Relaxed surfaces of CsBi8Nb16Ta28 (Cmmm)

Miller indices refer to the conventional cell with roughly a = 4.8 Å, b = 97.5 Å, c = 4.8 Å. A slab's termination, or an adsorbate's site, needn't be the most stable one. Unless it was free, the lattice is the bulk crystal's, which may come from another functional.

A (010) slab (8 Bi, 1 Cs, 16 Nb and 28 Ta atoms), relaxed in r2SCAN:
53
Lattice="4.7853 0 0 0 4.7851 0 0 0 61.79" pbc="T T F"
Bi 0 0 8.214
Bi 2.393 2.393 8.214
Nb 2.393 0 10.051
Nb 0 2.393 10.051
Nb 0 0 11.517
Nb 2.393 2.393 11.517
Ta 2.393 0 13.118
Ta 0 2.393 13.118
Ta 0 0 14.754
Ta 2.393 2.393 14.754
Ta 2.393 0 16.334
Ta 0 2.393 16.334
Ta 0 0 17.951
Ta 2.393 2.393 17.951
Ta 2.393 0 19.566
Ta 0 2.393 19.567
Ta 0 0 21.149
Ta 2.393 2.393 21.149
Ta 2.393 0 22.791
Ta 0 2.393 22.79
Nb 0 0 24.385
Nb 2.393 2.393 24.385
Nb 2.393 0 25.845
Nb 0 2.393 25.85
Bi 0 0 27.71
Bi 2.393 2.393 27.71
Cs 0 2.393 30.895
Bi 0 0 34.08
Bi 2.393 2.393 34.08
Nb 2.393 0 35.945
Nb 0 2.393 35.94
Nb 0 0 37.405
Nb 2.393 2.393 37.405
Ta 2.393 0 38.999
Ta 0 2.393 39
Ta 0 0 40.641
Ta 2.393 2.393 40.641
Ta 2.393 0 42.224
Ta 0 2.393 42.223
Ta 0 0 43.839
Ta 2.393 2.393 43.839
Ta 2.393 0 45.456
Ta 0 2.393 45.456
Ta 0 0 47.036
Ta 2.393 2.393 47.036
Ta 2.393 0 48.672
Ta 0 2.393 48.672
Nb 0 0 50.273
Nb 2.393 2.393 50.273
Nb 2.393 0 51.739
Nb 0 2.393 51.739
Bi 0 0 53.576
Bi 2.393 2.393 53.576

A (111) slab (32 Bi, 4 Cs, 64 Nb and 112 Ta atoms), relaxed in r2SCAN with the first 78 atoms held:
212
Lattice="6.7673 0 0 1.6917 48.8748 0 0 0 29.6864" pbc="T T F"
Nb 1.692 28.056 12.431
Nb 5.075 28.056 12.431
Ta 1.692 31.109 12.537
Ta 5.075 31.11 12.537
Ta 1.692 34.335 12.649
Ta 5.075 34.335 12.649
Ta 1.692 37.565 12.761
Ta 5.075 37.564 12.761
Ta 1.692 40.793 12.872
Ta 5.075 40.793 12.873
Nb 1.692 43.843 12.978
Nb 5.075 43.839 12.978
Cs 0 0 13.152
Nb 3.384 5.036 13.327
Nb 6.767 5.032 13.327
Ta 3.384 8.081 13.432
Ta 6.767 8.082 13.432
Ta 3.384 11.31 13.544
Ta 6.767 11.31 13.544
Ta 3.384 14.54 13.656
Ta 6.767 14.54 13.656
Ta 3.384 17.765 13.768
Ta 6.767 17.766 13.768
Nb 3.384 20.819 13.873
Nb 6.767 20.819 13.873
Bi 3.384 26.125 14.057
Bi 6.767 26.125 14.057
Nb 3.384 29.459 14.173
Nb 6.767 29.459 14.173
Ta 3.384 32.693 14.285
Ta 6.767 32.693 14.285
Ta 3.384 35.891 14.396
Ta 6.767 35.891 14.396
Ta 3.384 39.09 14.506
Ta 6.767 39.09 14.506
Nb 3.384 42.321 14.618
Nb 6.767 42.321 14.618
Bi 3.384 45.64 14.733
Bi 6.767 45.639 14.733
Bi 1.692 3.118 14.953
Bi 5.076 3.118 14.953
Nb 1.692 6.436 15.068
Nb 5.076 6.436 15.068
Ta 1.692 9.667 15.18
Ta 5.076 9.667 15.18
Ta 1.692 12.867 15.291
Ta 5.076 12.867 15.291
Ta 1.692 16.064 15.402
Ta 5.076 16.064 15.402
Nb 1.692 19.298 15.514
Nb 5.076 19.298 15.514
Bi 1.692 22.633 15.629
Bi 5.076 22.633 15.629
Nb 1.692 27.939 15.813
Nb 5.076 27.939 15.813
Ta 1.692 30.993 15.919
Ta 5.076 30.992 15.919
Ta 1.692 34.218 16.03
Ta 5.076 34.218 16.03
Ta 1.692 37.447 16.142
Ta 5.076 37.448 16.142
Ta 1.692 40.676 16.254
Ta 5.076 40.676 16.254
Nb 1.692 43.721 16.36
Nb 5.076 43.726 16.36
Cs 5.076 48.758 16.534
Nb 3.384 4.915 16.708
Nb 6.767 4.919 16.708
Ta 3.384 7.965 16.814
Ta 6.767 7.964 16.814
Ta 3.384 11.193 16.926
Ta 6.767 11.193 16.926
Ta 3.384 14.423 17.038
Ta 6.767 14.423 17.038
Ta 3.384 17.648 17.149
Ta 6.767 17.648 17.149
Nb 3.384 20.702 17.255
Nb 6.767 20.702 17.255
Bi 1.697 4.214 7.238
Bi 5.071 4.203 7.242
Bi 1.68 22.114 7.914
Bi 5.065 22.114 7.914
Nb 1.664 6.836 8.466
Nb 5.104 6.831 8.463
Cs 3.375 0.815 8.636
Ta 1.694 9.99 8.707
Ta 5.073 9.99 8.707
Ta 1.691 13.077 8.818
Ta 5.076 13.077 8.818
Ta 1.693 16.201 8.931
Ta 5.074 16.201 8.931
Nb 1.695 19.377 8.921
Nb 5.076 19.377 8.921
Nb 1.691 28.81 8.948
Nb 5.076 28.81 8.948
Ta 1.692 31.442 9.256
Ta 5.075 31.442 9.256
Nb 1.692 43.337 9.435
Nb 5.076 43.34 9.437
Ta 1.692 34.465 9.503
Ta 5.075 34.466 9.503
Nb 3.383 5.109 9.631
Nb 6.768 5.076 9.622
Ta 1.692 37.657 9.624
Ta 5.075 37.657 9.624
Ta 1.692 40.703 9.581
Ta 5.075 40.705 9.581
Ta 3.384 8.243 10.116
Ta 6.767 8.247 10.122
Nb 3.383 21.026 10.205
Nb 6.767 21.025 10.205
Bi 3.384 26.674 10.207
Bi 6.767 26.674 10.207
Ta 3.384 11.439 10.258
Ta 6.767 11.44 10.258
Ta 3.384 14.631 10.355
Ta 6.767 14.632 10.355
Ta 6.768 17.84 10.449
Ta 3.384 17.841 10.45
Nb 3.383 29.728 10.796
Nb 6.767 29.728 10.796
Bi 3.382 45.394 10.826
Bi 6.769 45.394 10.826
Ta 3.384 32.845 10.95
Ta 6.767 32.845 10.95
Ta 3.384 36.008 11.04
Ta 6.767 36.008 11.04
Ta 3.384 39.177 11.171
Ta 6.767 39.177 11.171
Nb 3.383 42.306 11.227
Nb 6.767 42.306 11.227
Bi 1.697 3.358 11.383
Bi 5.07 3.358 11.382
Nb 1.692 6.508 11.645
Nb 5.076 6.507 11.645
Ta 1.692 9.763 11.83
Ta 5.075 9.763 11.829
Ta 1.692 12.984 11.953
Ta 5.076 12.984 11.953
Ta 1.692 16.195 12.046
Ta 5.076 16.195 12.046
Nb 1.692 19.457 12.102
Nb 5.076 19.457 12.102
Bi 1.691 22.64 12.065
Bi 5.075 22.64 12.065
Bi 3.385 26.118 17.621
Bi 6.768 26.118 17.621
Nb 3.383 29.301 17.584
Nb 6.767 29.301 17.584
Ta 3.384 32.563 17.64
Ta 6.767 32.563 17.64
Ta 3.384 35.773 17.733
Ta 6.767 35.774 17.734
Ta 3.383 38.994 17.857
Ta 6.768 38.995 17.857
Nb 3.384 42.25 18.041
Nb 6.767 42.251 18.041
Bi 3.379 45.399 18.303
Bi 6.773 45.4 18.305
Nb 1.692 6.452 18.459
Nb 5.075 6.452 18.46
Ta 1.692 9.58 18.516
Ta 5.076 9.58 18.516
Ta 1.692 12.75 18.646
Ta 5.076 12.75 18.646
Ta 1.692 15.913 18.736
Ta 5.076 15.913 18.736
Bi 1.694 3.364 18.861
Bi 5.074 3.364 18.861
Nb 1.692 19.03 18.89
Nb 5.076 19.03 18.89
Ta 1.691 30.917 19.236
Ta 5.075 30.917 19.238
Ta 1.692 34.127 19.331
Ta 5.076 34.125 19.331
Ta 1.692 37.319 19.428
Ta 5.076 37.318 19.428
Bi 1.692 22.083 19.48
Bi 5.076 22.083 19.48
Nb 1.693 27.731 19.481
Nb 5.076 27.733 19.481
Ta 1.691 40.515 19.571
Ta 5.076 40.511 19.564
Ta 3.384 8.054 20.106
Ta 6.768 8.053 20.105
Ta 3.384 11.101 20.062
Ta 6.768 11.101 20.063
Nb 1.692 43.649 20.056
Nb 5.075 43.681 20.064
Nb 6.767 5.418 20.249
Ta 3.384 14.292 20.184
Ta 6.767 14.292 20.183
Nb 3.384 5.421 20.251
Ta 3.384 17.316 20.43
Ta 6.768 17.316 20.43
Nb 3.384 19.948 20.739
Nb 6.767 19.947 20.739
Nb 3.38 29.38 20.765
Nb 6.767 29.38 20.766
Ta 3.383 32.557 20.755
Ta 6.768 32.557 20.755
Ta 3.385 35.681 20.868
Ta 6.767 35.681 20.868
Ta 3.381 38.768 20.979
Ta 6.77 38.768 20.98
Cs 1.701 47.942 21.05
Nb 3.412 41.922 21.221
Nb 6.739 41.927 21.223
Bi 3.395 26.644 21.773
Bi 6.778 26.644 21.773
Bi 3.378 44.544 22.448
Bi 6.772 44.555 22.444

A (131) slab (32 Bi, 4 Cs, 64 Nb and 112 Ta atoms), relaxed in r2SCAN with the first 94 atoms held:
212
Lattice="6.7673 0 0 -1.6921 49.1085 0 0 0 30.7825" pbc="T T F"
Nb 0 20.72 12.496
Nb 3.384 20.72 12.496
Ta 1.692 37.503 12.539
Ta 5.075 37.502 12.539
Nb 1.692 6.289 12.697
Nb 5.076 6.289 12.697
Ta 1.692 40.715 12.873
Ta 5.075 40.716 12.873
Ta 1.692 9.505 13.032
Ta 5.076 9.505 13.032
Bi 0 26 13.045
Bi 3.384 26.001 13.045
Nb 5.075 43.746 13.188
Nb 1.692 43.751 13.188
Ta 1.692 12.689 13.362
Ta 5.076 12.689 13.362
Nb 0 29.319 13.389
Nb 3.384 29.319 13.389
Ta 1.692 15.871 13.693
Ta 5.076 15.871 13.693
Ta 0 32.538 13.724
Ta 3.384 32.538 13.724
Cs 1.692 48.759 13.709
Nb 1.692 19.09 14.028
Nb 5.076 19.09 14.028
Ta 0 35.72 14.055
Ta 3.384 35.72 14.055
Nb 0 4.663 14.229
Nb 3.384 4.658 14.229
Bi 1.692 22.408 14.372
Bi 5.076 22.409 14.372
Ta 0 38.904 14.385
Ta 3.384 38.904 14.385
Ta 0 7.693 14.544
Ta 3.384 7.694 14.544
Nb 0 42.12 14.72
Nb 3.384 42.12 14.72
Ta 0 10.907 14.878
Ta 3.384 10.906 14.878
Nb 1.692 27.689 14.921
Nb 5.076 27.689 14.921
Bi 0 45.422 15.063
Bi 3.384 45.422 15.063
Ta 0 14.121 15.212
Ta 3.384 14.121 15.212
Ta 1.692 30.729 15.237
Ta 5.076 30.728 15.237
Ta 0 17.331 15.546
Ta 3.384 17.331 15.546
Ta 1.692 33.939 15.57
Ta 5.076 33.938 15.57
Bi 1.692 2.637 15.72
Bi 5.076 2.637 15.72
Nb 0 20.37 15.861
Nb 3.384 20.37 15.861
Ta 1.692 37.153 15.904
Ta 5.076 37.153 15.904
Nb 1.692 5.939 16.063
Nb 5.076 5.939 16.063
Ta 1.692 40.366 16.238
Ta 5.076 40.366 16.238
Ta 1.692 9.155 16.397
Ta 5.076 9.155 16.397
Bi 0 25.651 16.41
Bi 3.384 25.651 16.41
Nb 1.692 43.397 16.553
Nb 5.076 43.401 16.554
Ta 1.692 12.339 16.728
Ta 5.076 12.339 16.728
Nb 0 28.969 16.755
Nb 3.384 28.969 16.755
Ta 1.692 15.522 17.059
Ta 5.076 15.522 17.059
Ta 0 32.188 17.089
Ta 3.384 32.188 17.089
Cs 5.076 48.409 17.074
Nb 1.692 18.74 17.393
Nb 5.076 18.74 17.393
Ta 0 35.371 17.42
Ta 3.384 35.371 17.42
Nb 0 4.308 17.594
Nb 3.384 4.313 17.595
Bi 1.692 22.059 17.738
Bi 5.076 22.059 17.738
Ta 0 38.555 17.751
Ta 3.384 38.555 17.751
Ta 0 7.344 17.91
Ta 3.384 7.344 17.91
Nb 0 41.77 18.085
Nb 3.384 41.77 18.085
Ta 0 10.557 18.244
Ta 3.384 10.557 18.244
Nb 1.692 27.34 18.287
Nb 5.076 27.34 18.287
Bi 1.688 4.253 8.126
Bi 5.079 4.253 8.126
Nb 1.691 29.08 8.108
Nb 5.076 29.08 8.108
Ta 1.692 31.623 8.651
Ta 5.075 31.623 8.651
Bi 0 26.82 9.105
Bi 3.384 26.82 9.105
Ta 1.692 34.588 9.098
Ta 5.075 34.588 9.099
Cs 0 0.789 9.278
Ta 1.692 37.802 9.427
Ta 5.075 37.801 9.427
Nb 1.715 6.793 9.512
Nb 5.052 6.793 9.512
Ta 1.692 40.855 9.584
Ta 5.075 40.857 9.584
Nb 1.691 43.49 9.619
Nb 5.076 43.493 9.622
Ta 1.69 9.922 9.939
Ta 5.077 9.922 9.939
Nb 0 29.781 10.073
Nb 3.383 29.781 10.073
Ta 1.693 13.006 10.247
Ta 5.075 13.006 10.247
Bi 1.689 22.216 10.431
Bi 5.072 22.216 10.431
Ta 0 32.887 10.455
Ta 3.384 32.888 10.455
Nb 0 5.011 10.571
Nb 3.384 4.981 10.561
Ta 1.691 16.102 10.586
Ta 5.077 16.102 10.586
Ta 0 36.057 10.712
Ta 3.384 36.057 10.712
Nb 1.693 19.335 10.899
Nb 5.077 19.335 10.899
Ta 0 39.221 11.062
Ta 3.384 39.221 11.062
Bi 0.001 45.447 11.149
Bi 3.382 45.446 11.149
Ta 0 8.099 11.246
Ta 3.384 8.102 11.252
Nb 0 42.339 11.337
Nb 3.383 42.339 11.337
Nb 1.692 27.911 11.424
Nb 5.075 27.911 11.423
Ta 0 11.273 11.575
Ta 3.384 11.274 11.574
Ta 0 14.439 11.897
Ta 3.384 14.44 11.897
Ta 1.692 31.074 11.949
Ta 5.076 31.074 11.949
Bi 1.688 3.141 12.181
Bi 5.08 3.141 12.181
Ta 0 17.616 12.218
Ta 3.384 17.615 12.217
Ta 1.692 34.3 12.22
Ta 5.075 34.3 12.22
Ta 0 13.76 18.563
Ta 3.384 13.76 18.562
Ta 1.692 30.444 18.565
Ta 5.075 30.444 18.566
Bi 0.005 44.918 18.602
Bi 3.379 44.918 18.602
Ta 0 16.985 18.834
Ta 3.384 16.985 18.834
Ta 1.692 33.62 18.886
Ta 5.076 33.619 18.886
Ta 1.692 36.787 19.208
Ta 5.076 36.785 19.208
Nb 1.692 5.72 19.446
Nb 5.076 5.72 19.446
Nb 0 20.148 19.359
Nb 3.384 20.148 19.359
Ta 1.692 39.96 19.536
Ta 5.076 39.957 19.53
Bi 1.691 2.612 19.633
Bi 5.077 2.613 19.634
Ta 1.692 8.838 19.721
Ta 5.076 8.838 19.721
Nb 0 28.725 19.883
Nb 3.382 28.724 19.883
Ta 1.692 12.002 20.071
Ta 5.076 12.002 20.071
Ta 0.001 31.958 20.196
Ta 3.383 31.958 20.197
Nb 1.692 43.048 20.212
Nb 5.076 43.078 20.222
Ta 1.692 15.172 20.328
Ta 5.076 15.172 20.327
Bi 0.004 25.843 20.351
Bi 3.387 25.843 20.352
Ta -0.001 35.054 20.535
Ta 3.385 35.053 20.535
Nb 1.692 18.278 20.71
Nb 5.076 18.278 20.71
Ta 0.002 38.137 20.843
Ta 3.382 38.137 20.843
Nb 0.001 4.569 21.163
Nb 3.384 4.566 21.161
Ta 0 7.204 21.198
Ta 3.384 7.202 21.198
Nb -0.023 41.266 21.271
Nb 3.407 41.266 21.271
Ta 0 10.257 21.356
Ta 3.384 10.258 21.356
Cs 1.692 47.27 21.505
Ta 0 13.471 21.684
Ta 3.384 13.471 21.684
Bi 1.692 21.24 21.677
Bi 5.076 21.24 21.678
Ta 0 16.436 22.132
Ta 3.384 16.437 22.132
Nb 0.001 18.979 22.674
Nb 3.384 18.979 22.675
Bi 0.004 43.806 22.657
Bi 3.38 43.807 22.657

A (151) slab (32 Bi, 4 Cs, 64 Nb and 112 Ta atoms), relaxed in r2SCAN with the first 79 atoms held:
212
Lattice="6.7673 0 0 1.6914 49.5726 0 0 0 29.4227" pbc="T T F"
Nb 3.383 21.681 12.303
Nb 6.767 21.68 12.303
Ta 1.691 32.057 12.383
Ta 5.075 32.058 12.383
Ta 1.692 13.609 12.622
Ta 5.075 13.609 12.622
Nb 3.383 43.458 12.64
Nb 6.767 43.458 12.64
Nb 3.383 5.538 12.941
Nb 6.767 5.543 12.942
Ta 1.691 35.237 12.934
Ta 5.075 35.238 12.934
Ta 1.692 16.762 13.168
Ta 5.075 16.762 13.168
Bi 3.383 26.912 13.209
Bi 6.767 26.912 13.209
Bi 3.383 46.729 13.207
Bi 6.767 46.729 13.207
Ta 3.383 8.545 13.462
Ta 6.767 8.545 13.462
Ta 1.691 38.422 13.485
Ta 5.075 38.421 13.485
Nb 1.692 19.951 13.72
Nb 5.075 19.951 13.72
Nb 3.383 30.199 13.778
Nb 6.767 30.199 13.778
Ta 3.383 11.728 14.013
Ta 6.767 11.728 14.013
Ta 1.691 41.604 14.036
Ta 5.075 41.605 14.036
Bi 1.692 3.421 14.292
Bi 5.075 3.421 14.291
Bi 1.692 23.238 14.289
Bi 5.075 23.238 14.289
Ta 3.383 33.388 14.33
Ta 6.767 33.388 14.33
Ta 3.383 14.913 14.565
Ta 6.767 14.912 14.565
Nb 1.691 44.612 14.557
Nb 5.075 44.607 14.556
Nb 1.692 6.692 14.858
Nb 5.075 6.692 14.858
Ta 3.383 36.541 14.876
Ta 6.767 36.541 14.876
Ta 3.383 18.093 15.115
Ta 6.767 18.092 15.115
Nb 1.692 28.469 15.195
Nb 5.075 28.47 15.195
Cs 0 0 15.416
Ta 1.692 9.878 15.41
Ta 5.075 9.878 15.41
Ta 3.383 39.695 15.422
Ta 6.767 39.695 15.422
Nb 3.383 21.103 15.637
Nb 6.767 21.103 15.637
Ta 1.692 31.48 15.717
Ta 5.075 31.48 15.717
Ta 1.692 13.032 15.956
Ta 5.075 13.032 15.956
Nb 3.383 42.88 15.974
Nb 6.767 42.88 15.974
Nb 3.384 4.965 16.276
Nb 6.767 4.961 16.275
Ta 1.692 34.66 16.268
Ta 5.075 34.66 16.268
Ta 1.692 16.185 16.502
Ta 5.075 16.185 16.502
Bi 3.383 26.334 16.543
Bi 6.767 26.335 16.543
Bi 3.383 46.152 16.541
Bi 6.767 46.152 16.541
Ta 3.384 7.968 16.796
Ta 6.767 7.968 16.796
Ta 1.692 37.844 16.819
Ta 5.075 37.844 16.819
Nb 1.692 19.373 17.054
Nb 5.075 19.373 17.054
Nb 3.383 29.622 17.112
Nb 6.767 29.622 17.112
Nb 1.691 8.231 8.326
Nb 5.072 8.231 8.325
Cs 6.75 0.93 8.496
Nb 1.7 30.32 8.5
Nb 5.084 30.32 8.5
Ta 3.384 37.719 8.522
Ta 6.769 37.718 8.523
Ta 3.379 18.979 8.628
Ta 6.762 18.979 8.628
Nb 3.383 21.559 8.751
Nb 6.767 21.559 8.75
Ta 1.69 10.968 8.955
Ta 5.071 10.969 8.955
Bi 6.767 46.837 9.008
Ta 3.382 40.741 9.054
Ta 6.769 40.741 9.058
Bi 3.394 46.896 9.05
Ta 1.688 32.848 9.152
Ta 5.072 32.848 9.153
Nb 3.385 6.378 9.352
Nb 6.769 6.379 9.359
Bi 3.39 27.994 9.35
Bi 6.774 27.994 9.35
Ta 1.691 14.084 9.544
Ta 5.074 14.084 9.544
Nb 3.393 44.003 9.523
Nb 6.759 43.968 9.53
Ta 1.692 35.807 9.606
Ta 5.075 35.808 9.606
Ta 1.689 17.207 9.874
Ta 5.073 17.207 9.874
Ta 5.076 38.927 10.249
Ta 3.381 9.199 10.297
Ta 6.765 9.199 10.297
Ta 1.693 38.927 10.25
Nb 1.69 20.288 10.424
Nb 5.073 20.288 10.424
Bi 1.689 23.425 10.385
Bi 5.073 23.425 10.385
Nb 3.386 30.912 10.478
Nb 6.769 30.912 10.478
Bi 1.691 4.232 10.631
Bi 5.077 4.231 10.632
Ta 3.383 12.281 10.729
Ta 6.766 12.28 10.728
Ta 5.072 42.148 10.754
Ta 1.696 42.151 10.753
Ta 3.383 33.978 11.025
Ta 6.767 33.979 11.025
Nb 1.692 45.375 11.08
Nb 5.077 45.375 11.08
Ta 3.382 15.451 11.239
Ta 6.766 15.451 11.239
Nb 1.691 7.275 11.486
Nb 5.074 7.274 11.486
Ta 3.384 37.07 11.549
Ta 6.767 37.07 11.549
Nb 1.697 28.957 11.738
Nb 5.081 28.957 11.738
Cs 3.374 0.573 11.792
Ta 3.381 18.566 11.816
Ta 6.765 18.566 11.816
Ta 1.691 10.479 12.15
Ta 5.074 10.479 12.15
Ta 3.383 40.277 12.109
Ta 6.767 40.275 12.11
Ta 3.378 11.164 17.341
Ta 6.762 11.162 17.343
Ta 1.692 41.018 17.291
Ta 5.076 41.017 17.291
Ta 3.372 32.884 17.645
Ta 6.755 32.884 17.645
Bi 1.615 22.474 17.811
Bi 4.999 22.474 17.811
Ta 3.368 14.354 17.898
Ta 6.752 14.353 17.898
Nb 1.692 44.125 18.026
Nb 5.076 44.128 18.024
Bi 1.688 3.165 18.157
Bi 5.073 3.165 18.157
Nb 1.684 6.287 18.215
Nb 5.077 6.287 18.215
Ta 3.383 35.967 18.211
Ta 6.767 35.967 18.21
Ta 3.474 17.468 18.332
Ta 6.858 17.468 18.333
Ta 1.684 9.337 18.7
Ta 5.069 9.337 18.7
Nb 1.866 27.847 18.686
Nb 5.25 27.847 18.686
Ta 3.385 39.089 18.661
Ta 6.768 39.089 18.66
Ta 1.626 31.021 18.885
Ta 5.01 31.021 18.885
Ta 1.675 12.502 19.223
Ta 5.06 12.502 19.223
Nb 3.227 20.415 19.231
Nb 6.611 20.415 19.231
Nb 3.384 42.154 19.255
Nb 6.768 42.154 19.255
Ta 1.67 34.091 19.589
Ta 5.053 34.091 19.589
Ta 1.657 15.639 19.818
Ta 5.042 15.639 19.819
Nb 3.381 5.003 19.867
Nb 6.764 4.963 19.888
Ta 1.692 37.253 19.926
Ta 5.076 37.253 19.926
Ta 3.375 7.612 20.228
Ta 6.758 7.586 20.231
Ta 3.369 10.622 20.4
Ta 6.753 10.615 20.4
Nb 2.198 18.398 20.402
Nb 5.581 18.398 20.402
Bi 3.384 45.024 20.429
Bi 6.767 45.024 20.429
Nb 2.965 29.345 20.474
Nb 6.349 29.345 20.474
Ta 1.692 40.204 20.538
Ta 5.076 40.204 20.538
Ta 3.34 32.18 20.677
Ta 6.724 32.18 20.677
Ta 3.342 13.742 20.915
Ta 6.726 13.74 20.916
Bi 4.166 26.816 21.125
Bi 7.549 26.816 21.125
Nb 1.693 42.701 21.263
Nb 5.076 42.701 21.262
Bi 1.035 20.624 21.828
Bi 4.419 20.625 21.828
Cs 3.379 2.164 21.859
Bi 1.691 5.968 22.222
Bi 5.064 5.969 22.222

A (110) slab (24 Bi, 3 Cs, 48 Nb and 84 Ta atoms), relaxed in r2SCAN with the first 61 atoms held:
159
Lattice="4.7853 0 0 0 48.904 0 0 0 30.4071" pbc="T T F"
Ta 2.393 40.71 12.418
Nb 0 42.296 12.496
Nb 2.393 43.754 12.567
Bi 0 45.612 12.658
Bi 0 3.058 12.969
Nb 2.393 4.916 13.06
Nb 0 6.374 13.132
Ta 2.393 7.96 13.209
Ta 0 9.603 13.29
Ta 2.393 11.186 13.368
Ta 0 12.8 13.447
Ta 2.393 14.414 13.526
Ta 0 15.996 13.603
Ta 2.393 17.637 13.684
Nb 0 19.228 13.761
Nb 2.393 20.689 13.833
Bi 0 22.561 13.925
Bi 2.393 25.992 14.093
Nb 0 27.864 14.184
Nb 2.393 29.325 14.256
Ta 0 30.915 14.334
Ta 2.393 32.557 14.414
Ta 0 34.139 14.492
Ta 2.393 35.753 14.571
Ta 0 37.367 14.65
Ta 2.393 38.95 14.727
Ta 0 40.593 14.808
Nb 2.393 42.179 14.886
Nb 0 43.641 14.957
Bi 2.393 45.495 15.048
Cs 0 48.67 15.204
Bi 2.393 2.941 15.359
Nb 0 4.795 15.45
Nb 2.393 6.257 15.521
Ta 0 7.843 15.599
Ta 2.393 9.486 15.68
Ta 0 11.069 15.757
Ta 2.393 12.683 15.836
Ta 0 14.297 15.915
Ta 2.393 15.879 15.993
Ta 0 17.521 16.073
Nb 2.393 19.111 16.151
Nb 0 20.572 16.223
Bi 2.393 22.444 16.314
Bi 0 25.875 16.482
Nb 2.393 27.747 16.574
Nb 0 29.208 16.646
Ta 2.393 30.798 16.724
Ta 0 32.44 16.804
Ta 2.393 34.022 16.881
Ta 0 35.635 16.96
Ta 2.393 37.249 17.04
Ta 0 38.833 17.117
Ta 2.393 40.476 17.198
Nb 0 42.062 17.275
Nb 2.393 43.52 17.347
Bi 0 45.378 17.438
Bi 0 2.824 17.749
Nb 2.393 4.682 17.84
Nb 0 6.14 17.911
Ta 2.393 7.725 17.989
Bi 0 4.229 7.201
Bi 0 21.888 8.052
Nb 2.393 5.386 8.263
Bi 2.393 27.241 8.314
Nb 0 6.905 8.382
Ta 2.393 8.344 8.63
Ta 0 9.96 8.689
Ta 2.393 11.43 8.755
Ta 0 13.016 8.863
Ta 2.393 14.597 8.905
Ta 0 16.063 8.982
Nb 0 19.12 8.987
Nb 2.393 20.653 9.004
Ta 2.393 17.672 9.08
Nb 0 28.376 9.383
Bi 2.393 45.137 9.424
Nb 2.393 29.906 9.516
Ta 0 31.338 9.753
Ta 2.393 32.954 9.818
Cs 0 48.608 9.819
Ta 0 34.428 9.884
Ta 2.393 36.013 9.996
Ta 0 37.617 10.042
Ta 2.393 39.104 10.104
Nb 2.393 42.263 10.124
Ta 0 40.752 10.227
Nb 0 43.8 10.283
Bi 2.393 3.299 10.351
Nb 0 5.02 10.491
Nb 2.393 6.524 10.737
Ta 0 8.128 10.887
Ta 2.393 9.752 10.992
Ta 0 11.314 11.068
Ta 2.393 12.906 11.121
Ta 0 14.497 11.226
Ta 2.393 16.056 11.304
Nb 0 20.81 11.275
Bi 2.393 22.51 11.285
Ta 0 17.679 11.36
Nb 2.393 19.29 11.36
Bi 0 26.303 11.47
Nb 2.393 27.996 11.627
Nb 0 29.501 11.86
Ta 2.393 31.104 12.015
Ta 0 32.73 12.118
Ta 2.393 34.293 12.194
Ta 0 35.894 12.24
Ta 2.393 37.497 12.335
Ta 0 39.062 12.409
Ta 0 9.374 17.998
Ta 2.393 10.939 18.072
Ta 0 12.542 18.167
Ta 2.393 14.143 18.213
Ta 0 15.706 18.289
Ta 2.393 17.332 18.392
Nb 0 18.935 18.547
Nb 2.393 20.44 18.78
Bi 0 22.133 18.937
Nb 2.393 29.146 19.047
Ta 0 30.757 19.047
Bi 2.393 25.926 19.123
Nb 0 27.626 19.132
Ta 2.393 32.38 19.103
Ta 0 33.939 19.181
Ta 2.393 35.529 19.286
Ta 0 37.122 19.339
Ta 2.393 38.683 19.415
Ta 0 40.308 19.52
Nb 2.393 41.912 19.67
Nb 0 43.416 19.916
Nb 0 4.635 20.124
Bi 2.393 45.137 20.056
Ta 0 7.684 20.18
Nb 2.393 6.173 20.283
Ta 2.393 9.332 20.303
Ta 0 10.819 20.365
Ta 2.393 12.423 20.411
Ta 0 14.008 20.523
Ta 2.393 15.482 20.589
Cs 0 48.732 20.588
Ta 0 17.098 20.654
Nb 2.393 18.53 20.891
Bi 2.393 3.299 20.983
Nb 0 20.06 21.024
Ta 2.393 30.764 21.327
Nb 2.393 27.783 21.403
Nb 0 29.316 21.42
Ta 0 32.372 21.425
Ta 2.393 33.839 21.502
Ta 0 35.42 21.545
Ta 2.393 37.005 21.652
Ta 0 38.476 21.718
Ta 2.393 40.091 21.777
Nb 0 41.531 22.025
Bi 2.393 21.194 22.093
Nb 2.393 43.05 22.144
Bi 0 26.547 22.355
Bi 0 44.207 23.206
